Relaxed crystal structures

CsPaI6 (R-3m), relaxed in r2SCAN+rVV10:
{"group": "R-3m", "cell": {"a": 11.325, "c": 10.297}, "sites": [["Cs", "3a", 0, 0, 0], ["Pa", "3b", 0, 0, 0.5], ["I", "18h", 0.1222, 0.8778, 0.6646]]}

CsPb2I5 (Cmmm), relaxed in r2SCAN+rVV10:
{"group": "Cmmm", "cell": {"a": 18.544, "b": 6.388, "c": 6.283}, "sites": [["Cs", "2c", 0.5, 0, 0.5], ["Pb", "4g", 0.1686, 0, 0], ["I", "2a", 0, 0, 0], ["I", "4g", 0.3462, 0, 0], ["I", "4h", 0.1542, 0, 0.5]]}

CsSn2I5 (C2/m), relaxed in r2SCAN+rVV10:
{"group": "C2/m", "cell": {"a": 18.374, "b": 6.266, "c": 6.252, "beta": 91.07}, "sites": [["Cs", "2d", 0, 0.5, 0.5], ["Sn", "4i", 0.1664, 0, 0.9769], ["I", "2a", 0, 0, 0], ["I", "4i", 0.3437, 0, 0.9884], ["I", "4i", 0.156, 0, 0.5109]]}

CsSb2I7 (Fmm2), relaxed in r2SCAN+rVV10:
{"group": "Fmm2", "cell": {"a": 23.801, "b": 8.539, "c": 8.675}, "sites": [["Cs", "4a", 0, 0, 0.5], ["Sb", "8d", 0.1401, 0, 0.0355], ["I", "4a", 0, 0, -0.0185], ["I", "8d", 0.2553, 0, 0.0382], ["I", "16e", 0.1179, 0.2449, 0.2501]]}

CsSn2I5 (C2/m), relaxed in r2SCAN+rVV10:
{"group": "C2/m", "cell": {"a": 22.016, "b": 6.301, "c": 12.378, "beta": 124.03}, "sites": [["Cs", "2a", 0, 0, 0], ["Cs", "2c", 0, 0, 0.5], ["Sn", "4i", 0.3323, 0, 0.0695], ["Sn", "4i", 0.3363, 0, 0.5757], ["I", "4i", 0.1537, 0, 0.9068], ["I", "4i", 0.1558, 0, 0.397], ["I", "4i", 0.3176, 0, 0.82], ["I", "4i", 0.365, 0, 0.3687], ["I", "4i", 0.4999, 0, 0.2084]]}

CsSiI3 (R3m), relaxed in r2SCAN+rVV10:
{"group": "R3m", "cell": {"a": 8.23, "c": 10.493}, "sites": [["Cs", "3a", 0, 0, 0], ["Si", "3a", 0, 0, 0.4639], ["I", "9b", 0.1626, 0.8374, 0.3386]]}
